Relaxed structures: F-43m CdTe(100) on P-3m1 La2O3(0001)

6 cells of CdTe(100) on 10 of La2O3(0001), with [010] along [1-100]; the film is strained by +4.1% and +0.2% in the plane and −3.0% along its normal. The learned potential PET-MAD placed the film on the substrate, for up to three pairs of terminations. DFT then relaxed up to 6 Å on each side of the interface, with the rest of the substrate held and the rest of the film rigid, and the same atoms of each slab alone.

The interface (42 Cd, 60 La, 90 O and 42 Te atoms), relaxed in r2SCAN+rVV10:
234
Lattice="0 6.7967 0 -19.6205 0 0 0 0 51.84" pbc="T T F"
O -15.698 2.262 6.739
O -11.774 2.262 6.739
O -7.849 2.262 6.739
O -3.925 2.262 6.739
O -0.001 2.262 6.739
O -17.66 5.66 6.739
O -13.736 5.66 6.739
O -9.812 5.66 6.739
O -5.888 5.66 6.739
O -1.963 5.66 6.739
La -17.661 1.127 7.367
La -13.737 1.127 7.367
La -9.813 1.127 7.367
La -5.889 1.127 7.367
La -1.965 1.127 7.367
La -15.699 4.525 7.367
La -11.775 4.525 7.367
La -7.851 4.525 7.367
La -3.927 4.525 7.367
La -0.003 4.525 7.367
O -19.618 0.007 8.902
O -15.694 0.007 8.902
O -11.77 0.007 8.902
O -7.846 0.007 8.902
O -3.922 0.007 8.902
O -17.656 3.405 8.902
O -13.732 3.405 8.902
O -9.808 3.405 8.902
O -5.883 3.405 8.902
O -1.959 3.405 8.902
La -15.699 2.263 10.396
La -11.775 2.263 10.396
La -7.851 2.263 10.396
La -3.927 2.263 10.396
La -0.003 2.263 10.396
La -17.661 5.662 10.396
La -13.737 5.662 10.396
La -9.813 5.662 10.396
La -5.889 5.662 10.396
La -1.965 5.662 10.396
O -17.656 1.134 11.069
O -13.732 1.134 11.069
O -9.808 1.134 11.069
O -5.884 1.134 11.069
O -1.96 1.134 11.069
O -19.619 4.532 11.069
O -15.694 4.532 11.069
O -11.77 4.532 11.069
O -7.846 4.532 11.069
O -3.922 4.532 11.069
O -15.696 2.266 12.835
O -11.772 2.266 12.835
O -7.848 2.266 12.835
O -3.924 2.266 12.835
O 0 2.266 12.835
O -17.659 5.664 12.835
O -13.734 5.664 12.835
O -9.81 5.664 12.835
O -5.886 5.664 12.835
O -1.962 5.664 12.835
La -17.659 1.133 13.494
La -13.734 1.133 13.494
La -9.81 1.133 13.494
La -5.886 1.133 13.494
La -1.962 1.133 13.494
La -15.696 4.531 13.494
La -11.772 4.531 13.494
La -7.848 4.531 13.494
La -3.924 4.531 13.494
La 0 4.531 13.494
O -15.696 0 14.984
O -11.772 0 14.984
O -7.848 0 14.984
O -3.924 0 14.984
O 0 0 14.984
O -17.659 3.398 14.984
O -13.734 3.398 14.984
O -9.81 3.398 14.984
O -5.886 3.398 14.984
O -1.962 3.398 14.984
La -15.696 2.266 16.475
La -11.772 2.266 16.475
La -7.848 2.266 16.475
La -3.924 2.266 16.475
La 0 2.266 16.475
La -17.659 5.664 16.475
La -13.734 5.664 16.475
La -9.81 5.664 16.475
La -5.886 5.664 16.475
La -1.962 5.664 16.475
O -17.659 1.133 17.133
O -13.734 1.133 17.133
O -9.81 1.133 17.133
O -5.886 1.133 17.133
O -1.962 1.133 17.133
O -15.696 4.531 17.133
O -11.772 4.531 17.133
O -7.848 4.531 17.133
O -3.924 4.531 17.133
O 0 4.531 17.133
O -11.766 2.235 18.918
O -15.694 2.295 18.943
O -7.852 2.265 18.931
O -0.043 2.25 18.935
O -17.628 5.676 18.887
O -13.763 5.671 18.938
O -9.797 5.689 18.878
O -5.891 5.667 18.898
O -1.971 5.691 18.872
O -3.889 2.217 19.049
La -17.675 1.146 19.583
La -13.737 1.14 19.58
La -9.808 1.122 19.601
La -5.925 1.115 19.572
La -1.911 1.063 19.626
La -11.748 4.531 19.559
La -7.873 4.546 19.577
La -3.914 4.548 19.563
La -19.613 4.56 19.578
La -15.717 4.55 19.576
O -15.749 0.056 21.038
O -9.886 3.525 21.04
O -19.515 6.696 20.981
O -11.749 6.693 21.041
O -7.825 6.756 20.999
O -13.602 3.406 21.075
O -5.864 3.443 21.071
O -17.834 3.467 21.056
O -3.953 6.558 21.116
O -1.929 3.706 21.206
La -3.958 2.236 22.431
La -11.796 2.277 22.539
La -13.734 5.633 22.461
La -5.919 5.658 22.472
La -17.631 5.772 22.495
La -15.665 2.244 22.615
La -7.814 2.316 22.634
La -19.599 2.391 22.62
La -9.809 5.703 22.59
O -1.934 1.149 22.717
La -2.031 5.637 22.695
O -15.697 4.512 22.929
O -13.709 1.057 22.984
O -5.859 1.111 23.015
O -9.803 1.21 22.954
O -17.688 1.242 23.089
O -7.865 4.577 23.105
O -4.047 4.358 23.417
O -11.786 4.541 23.359
O -19.55 4.706 23.456
Cd -4.784 4.303 25.542
Cd -11.762 4.522 25.602
Cd -18.755 4.602 25.567
Te -16.629 6.25 25.998
Te -13.626 2.625 26.086
Te -6.901 2.687 26.071
Te -9.884 6.378 26.147
Te -3.262 6.465 26.14
Te -0.653 2.454 26.173
Cd -18.279 1.068 27.674
Cd -11.793 1.095 27.698
Cd -5.219 1.064 27.7
Cd -15.108 4.496 27.678
Cd -8.436 4.468 27.7
Cd -1.951 4.49 27.776
Te -16.694 2.773 29.283
Te -10.129 2.792 29.271
Te -3.611 2.788 29.308
Te -13.418 6.162 29.267
Te -6.83 6.18 29.297
Te -0.286 6.175 29.312
Cd -15.033 1.083 30.86
Cd -8.493 1.083 30.86
Cd -1.953 1.083 30.86
Cd -18.303 4.481 30.86
Cd -11.763 4.481 30.86
Cd -5.223 4.481 30.86
Te -13.398 2.782 32.443
Te -6.858 2.782 32.443
Te -0.318 2.782 32.443
Te -16.668 6.181 32.443
Te -10.128 6.181 32.443
Te -3.588 6.181 32.443
Cd -18.303 1.083 34.025
Cd -11.763 1.083 34.025
Cd -5.223 1.083 34.025
Cd -15.033 4.481 34.025
Cd -8.493 4.481 34.025
Cd -1.953 4.481 34.025
Te -16.668 2.782 35.608
Te -10.128 2.782 35.608
Te -3.588 2.782 35.608
Te -13.398 6.181 35.608
Te -6.858 6.181 35.608
Te -0.318 6.181 35.608
Cd -15.033 1.083 37.19
Cd -8.493 1.083 37.19
Cd -1.953 1.083 37.19
Cd -18.303 4.481 37.19
Cd -11.763 4.481 37.19
Cd -5.223 4.481 37.19
Te -13.398 2.782 38.772
Te -6.858 2.782 38.772
Te -0.318 2.782 38.772
Te -16.668 6.181 38.772
Te -10.128 6.181 38.772
Te -3.588 6.181 38.772
Cd -18.303 1.083 40.355
Cd -11.763 1.083 40.355
Cd -5.223 1.083 40.355
Cd -15.033 4.481 40.355
Cd -8.493 4.481 40.355
Cd -1.953 4.481 40.355
Te -16.653 2.787 41.933
Te -10.113 2.787 41.933
Te -3.572 2.787 41.933
Te -13.41 6.174 41.931
Te -6.87 6.174 41.931
Te -0.329 6.174 41.931
Cd -15.029 1.082 43.545
Cd -8.489 1.082 43.545
Cd -1.949 1.082 43.545
Cd -18.306 4.476 43.525
Cd -11.766 4.476 43.525
Cd -5.225 4.476 43.525
Te -13.2 2.592 45.17
Te -6.659 2.592 45.17
Te -0.119 2.592 45.17
Cd -15.044 4.478 45.162
Cd -8.504 4.478 45.162
Cd -1.964 4.478 45.162
Te -16.876 6.372 45.161
Te -10.336 6.372 45.161
Te -3.796 6.372 45.161

The strained slab of F-43m CdTe(100) alone (42 Cd and 42 Te atoms), relaxed in r2SCAN+rVV10:
84
Lattice="0 6.7967 0 -19.6205 0 0 0 0 33.6" pbc="T T F"
Te -13.604 2.622 7.24
Te -7.063 2.621 7.24
Te -0.524 2.621 7.242
Cd -18.304 4.508 7.241
Cd -11.764 4.509 7.24
Cd -5.224 4.509 7.24
Te -16.467 6.397 7.245
Te -9.926 6.398 7.244
Te -3.386 6.398 7.244
Cd -18.31 1.107 8.86
Cd -11.769 1.107 8.86
Cd -5.229 1.106 8.86
Cd -15.039 4.504 8.884
Cd -8.499 4.504 8.884
Cd -1.96 4.504 8.885
Te -16.686 2.808 10.474
Te -10.145 2.808 10.474
Te -3.606 2.808 10.474
Te -13.388 6.196 10.473
Te -6.848 6.197 10.473
Te -0.307 6.196 10.473
Cd -15.033 1.106 12.051
Cd -8.493 1.106 12.051
Cd -1.952 1.106 12.051
Cd -18.303 4.504 12.051
Cd -11.763 4.504 12.051
Cd -5.223 4.504 12.051
Te -13.398 2.805 13.633
Te -6.858 2.805 13.633
Te -0.318 2.805 13.633
Te -16.668 6.203 13.633
Te -10.128 6.203 13.633
Te -3.587 6.203 13.633
Cd -18.303 1.106 15.215
Cd -11.763 1.106 15.215
Cd -5.223 1.106 15.215
Cd -15.033 4.504 15.215
Cd -8.493 4.504 15.215
Cd -1.952 4.504 15.215
Te -16.668 2.805 16.798
Te -10.128 2.805 16.798
Te -3.587 2.805 16.798
Te -13.398 6.203 16.798
Te -6.858 6.203 16.798
Te -0.318 6.203 16.798
Cd -15.033 1.106 18.38
Cd -8.493 1.106 18.38
Cd -1.952 1.106 18.38
Cd -18.303 4.504 18.38
Cd -11.763 4.504 18.38
Cd -5.223 4.504 18.38
Te -13.398 2.805 19.963
Te -6.858 2.805 19.963
Te -0.318 2.805 19.963
Te -16.668 6.203 19.963
Te -10.128 6.203 19.963
Te -3.587 6.203 19.963
Cd -18.303 1.106 21.545
Cd -11.763 1.106 21.545
Cd -5.223 1.106 21.545
Cd -15.033 4.504 21.545
Cd -8.493 4.504 21.545
Cd -1.952 4.504 21.545
Te -16.653 2.81 23.123
Te -10.113 2.81 23.123
Te -3.572 2.81 23.123
Te -13.41 6.197 23.121
Te -6.869 6.197 23.121
Te -0.329 6.197 23.121
Cd -15.029 1.104 24.735
Cd -8.489 1.104 24.735
Cd -1.949 1.104 24.735
Cd -18.306 4.499 24.715
Cd -11.765 4.499 24.715
Cd -5.225 4.499 24.715
Te -13.199 2.615 26.36
Te -6.659 2.615 26.36
Te -0.119 2.615 26.36
Cd -15.044 4.5 26.352
Cd -8.504 4.5 26.352
Cd -1.963 4.5 26.352
Te -16.876 6.395 26.351
Te -10.335 6.395 26.351
Te -3.795 6.395 26.351

The interface (42 Cd, 60 La, 90 O and 42 Te atoms), relaxed in r2SCAN+rVV10:
234
Lattice="0 6.7967 0 -19.6205 0 0 0 0 56" pbc="T T F"
O -15.698 2.262 7.311
O -11.774 2.262 7.311
O -7.849 2.262 7.311
O -3.925 2.262 7.311
O -0.001 2.262 7.311
O -17.66 5.66 7.311
O -13.736 5.66 7.311
O -9.812 5.66 7.311
O -5.888 5.66 7.311
O -1.963 5.66 7.311
La -17.661 1.127 7.939
La -13.737 1.127 7.939
La -9.813 1.127 7.939
La -5.889 1.127 7.939
La -1.965 1.127 7.939
La -15.699 4.525 7.939
La -11.775 4.525 7.939
La -7.851 4.525 7.939
La -3.927 4.525 7.939
La -0.003 4.525 7.939
O -19.618 0.007 9.474
O -15.694 0.007 9.474
O -11.77 0.007 9.474
O -7.846 0.007 9.474
O -3.922 0.007 9.474
O -17.656 3.405 9.474
O -13.732 3.405 9.474
O -9.808 3.405 9.474
O -5.883 3.405 9.474
O -1.959 3.405 9.474
La -15.699 2.263 10.968
La -11.775 2.263 10.968
La -7.851 2.263 10.968
La -3.927 2.263 10.968
La -0.003 2.263 10.968
La -17.661 5.662 10.968
La -13.737 5.662 10.968
La -9.813 5.662 10.968
La -5.889 5.662 10.968
La -1.965 5.662 10.968
O -17.656 1.134 11.641
O -13.732 1.134 11.641
O -9.808 1.134 11.641
O -5.884 1.134 11.641
O -1.96 1.134 11.641
O -19.619 4.532 11.641
O -15.694 4.532 11.641
O -11.77 4.532 11.641
O -7.846 4.532 11.641
O -3.922 4.532 11.641
O -15.696 2.266 13.407
O -11.772 2.266 13.407
O -7.848 2.266 13.407
O -3.924 2.266 13.407
O 0 2.266 13.407
O -17.659 5.664 13.407
O -13.734 5.664 13.407
O -9.81 5.664 13.407
O -5.886 5.664 13.407
O -1.962 5.664 13.407
La -17.659 1.133 14.065
La -13.734 1.133 14.065
La -9.81 1.133 14.065
La -5.886 1.133 14.065
La -1.962 1.133 14.065
La -15.696 4.531 14.065
La -11.772 4.531 14.065
La -7.848 4.531 14.065
La -3.924 4.531 14.065
La 0 4.531 14.065
O -15.696 0 15.556
O -11.772 0 15.556
O -7.848 0 15.556
O -3.924 0 15.556
O 0 0 15.556
O -17.659 3.398 15.556
O -13.734 3.398 15.556
O -9.81 3.398 15.556
O -5.886 3.398 15.556
O -1.962 3.398 15.556
La -15.696 2.266 17.047
La -11.772 2.266 17.047
La -7.848 2.266 17.047
La -3.924 2.266 17.047
La 0 2.266 17.047
La -17.659 5.664 17.047
La -13.734 5.664 17.047
La -9.81 5.664 17.047
La -5.886 5.664 17.047
La -1.962 5.664 17.047
O -17.659 1.133 17.705
O -13.734 1.133 17.705
O -9.81 1.133 17.705
O -5.886 1.133 17.705
O -1.962 1.133 17.705
O -15.696 4.531 17.705
O -11.772 4.531 17.705
O -7.848 4.531 17.705
O -3.924 4.531 17.705
O 0 4.531 17.705
O -5.891 5.634 19.422
O -17.623 5.66 19.44
O -13.766 5.664 19.447
O -7.873 2.25 19.541
O -15.698 2.27 19.517
O -9.801 5.712 19.468
O -1.973 5.722 19.472
O -11.755 2.244 19.557
O -3.901 2.246 19.574
O -0.018 2.245 19.555
La -13.745 1.103 20.146
La -5.897 1.069 20.144
La -15.696 4.539 20.148
La -19.616 4.571 20.132
La -11.777 4.569 20.125
La -7.854 4.551 20.14
La -3.921 4.559 20.136
La -17.653 1.095 20.154
La -9.806 1.118 20.199
La -1.951 1.122 20.211
O -9.831 3.643 21.636
O -1.942 3.682 21.639
O -19.433 6.644 21.577
O -11.901 6.653 21.581
O -7.691 6.686 21.609
O -4.125 6.652 21.625
O -15.696 6.79 21.637
O -5.905 3.379 21.719
O -17.718 3.46 21.688
O -13.708 3.454 21.657
La -11.831 2.348 23.023
O -1.948 1.164 23.101
La -7.781 2.325 23.141
La -4.013 2.307 23.075
La -19.564 2.365 23.075
La -9.834 5.589 23.138
La -1.992 5.58 23.15
La -13.725 5.679 23.148
O -9.824 1.173 23.248
La -15.679 2.284 23.158
La -17.692 5.666 23.164
La -5.894 5.69 23.189
O -17.694 1.186 23.731
O -13.689 1.175 23.687
O -5.88 1.167 23.84
O -15.691 4.512 23.76
O -11.796 4.519 23.87
O -7.862 4.523 23.862
O -3.944 4.478 23.852
O -0.013 4.542 23.898
Te -9.176 0.701 26.081
Te -2.162 0.954 26.086
Te -16.154 0.314 26.172
Cd -3.733 1.847 28.078
Cd -16.903 1.992 28.128
Cd -10.333 1.963 28.147
Cd -7.939 6.229 28.1
Cd -1.325 6.182 28.121
Cd -14.444 6.278 28.062
Te -15.607 4.05 29.523
Te -9.082 4.064 29.549
Te -2.585 4.065 29.5
Te -5.807 0.642 29.55
Te -12.389 0.659 29.586
Te -18.923 0.664 29.653
Cd -7.441 2.356 31.145
Cd -0.949 2.398 31.147
Cd -17.276 5.708 31.139
Cd -14.03 2.377 31.163
Cd -10.752 5.721 31.152
Cd -4.191 5.72 31.154
Te -15.649 0.652 32.724
Te -9.109 0.652 32.724
Te -2.569 0.652 32.724
Te -18.919 4.05 32.724
Te -12.379 4.05 32.724
Te -5.839 4.05 32.724
Cd -17.284 2.351 34.306
Cd -10.744 2.351 34.306
Cd -4.204 2.351 34.306
Cd -14.014 5.749 34.306
Cd -7.474 5.749 34.306
Cd -0.934 5.749 34.306
Te -18.919 0.652 35.889
Te -12.379 0.652 35.889
Te -5.839 0.652 35.889
Te -15.649 4.05 35.889
Te -9.109 4.05 35.889
Te -2.569 4.05 35.889
Cd -14.014 2.351 37.471
Cd -7.474 2.351 37.471
Cd -0.934 2.351 37.471
Cd -17.284 5.749 37.471
Cd -10.744 5.749 37.471
Cd -4.204 5.749 37.471
Te -15.649 0.652 39.053
Te -9.109 0.652 39.053
Te -2.569 0.652 39.053
Te -18.919 4.05 39.053
Te -12.379 4.05 39.053
Te -5.839 4.05 39.053
Cd -17.284 2.351 40.636
Cd -10.744 2.351 40.636
Cd -4.204 2.351 40.636
Cd -14.014 5.749 40.636
Cd -7.474 5.749 40.636
Cd -0.934 5.749 40.636
Te -18.919 0.652 42.218
Te -12.379 0.652 42.218
Te -5.839 0.652 42.218
Te -15.649 4.05 42.218
Te -9.109 4.05 42.218
Te -2.569 4.05 42.218
Cd -14.024 2.375 43.786
Cd -7.484 2.375 43.786
Cd -0.944 2.375 43.786
Cd -17.272 5.723 43.788
Cd -10.732 5.723 43.788
Cd -4.192 5.723 43.788
Te -15.652 0.652 45.367
Te -9.112 0.652 45.367
Te -2.572 0.652 45.367
Te -18.919 4.05 45.408
Te -12.379 4.05 45.408
Te -5.839 4.05 45.408
Cd -17.725 1.907 46.844
Cd -11.185 1.907 46.844
Cd -4.645 1.907 46.844
Cd -13.572 6.194 46.839
Cd -7.032 6.194 46.839
Cd -0.492 6.194 46.839
Te -18.915 0.644 48.896
Te -12.375 0.644 48.896
Te -5.835 0.644 48.896

The strained slab of F-43m CdTe(100) alone (42 Cd and 42 Te atoms), relaxed in r2SCAN+rVV10:
84
Lattice="0 6.7967 0 -19.6205 0 0 0 0 36" pbc="T T F"
Te -15.707 0.625 6.575
Te -9.168 0.622 6.575
Te -2.627 0.624 6.575
Cd -16.851 1.931 8.609
Cd -10.31 1.931 8.609
Cd -3.771 1.93 8.609
Cd -14.463 6.216 8.612
Cd -7.921 6.216 8.613
Cd -1.382 6.216 8.612
Te -18.932 0.67 10.102
Te -12.392 0.67 10.101
Te -5.852 0.67 10.102
Te -15.659 4.064 10.061
Te -9.118 4.064 10.06
Te -2.579 4.064 10.06
Cd -14.023 2.382 11.678
Cd -7.483 2.383 11.678
Cd -0.943 2.383 11.678
Cd -17.311 5.737 11.674
Cd -10.771 5.737 11.674
Cd -4.23 5.737 11.674
Te -15.665 0.661 13.252
Te -9.124 0.661 13.252
Te -2.584 0.661 13.252
Te -18.935 4.059 13.252
Te -12.395 4.059 13.252
Te -5.854 4.059 13.252
Cd -17.3 2.36 14.834
Cd -10.759 2.36 14.834
Cd -4.219 2.36 14.834
Cd -14.03 5.758 14.834
Cd -7.489 5.758 14.834
Cd -0.949 5.758 14.834
Te -18.935 0.661 16.416
Te -12.395 0.661 16.416
Te -5.854 0.661 16.416
Te -15.665 4.059 16.416
Te -9.124 4.059 16.416
Te -2.584 4.059 16.416
Cd -14.03 2.36 17.999
Cd -7.489 2.36 17.999
Cd -0.949 2.36 17.999
Cd -17.3 5.758 17.999
Cd -10.759 5.758 17.999
Cd -4.219 5.758 17.999
Te -15.665 0.661 19.581
Te -9.124 0.661 19.581
Te -2.584 0.661 19.581
Te -18.935 4.059 19.581
Te -12.395 4.059 19.581
Te -5.854 4.059 19.581
Cd -17.3 2.36 21.163
Cd -10.759 2.36 21.163
Cd -4.219 2.36 21.163
Cd -14.03 5.758 21.163
Cd -7.489 5.758 21.163
Cd -0.949 5.758 21.163
Te -18.935 0.661 22.746
Te -12.395 0.661 22.746
Te -5.854 0.661 22.746
Te -15.665 4.059 22.746
Te -9.124 4.059 22.746
Te -2.584 4.059 22.746
Cd -14.04 2.384 24.314
Cd -7.5 2.384 24.314
Cd -0.96 2.384 24.314
Cd -17.288 5.732 24.316
Cd -10.748 5.732 24.316
Cd -4.207 5.732 24.316
Te -15.668 0.662 25.895
Te -9.128 0.662 25.895
Te -2.587 0.662 25.895
Te -18.935 4.059 25.936
Te -12.395 4.059 25.936
Te -5.854 4.059 25.936
Cd -17.741 1.916 27.371
Cd -11.201 1.916 27.371
Cd -4.661 1.916 27.371
Cd -13.588 6.204 27.367
Cd -7.048 6.204 27.367
Cd -0.508 6.204 27.367
Te -18.931 0.654 29.424
Te -12.391 0.654 29.424
Te -5.85 0.654 29.424
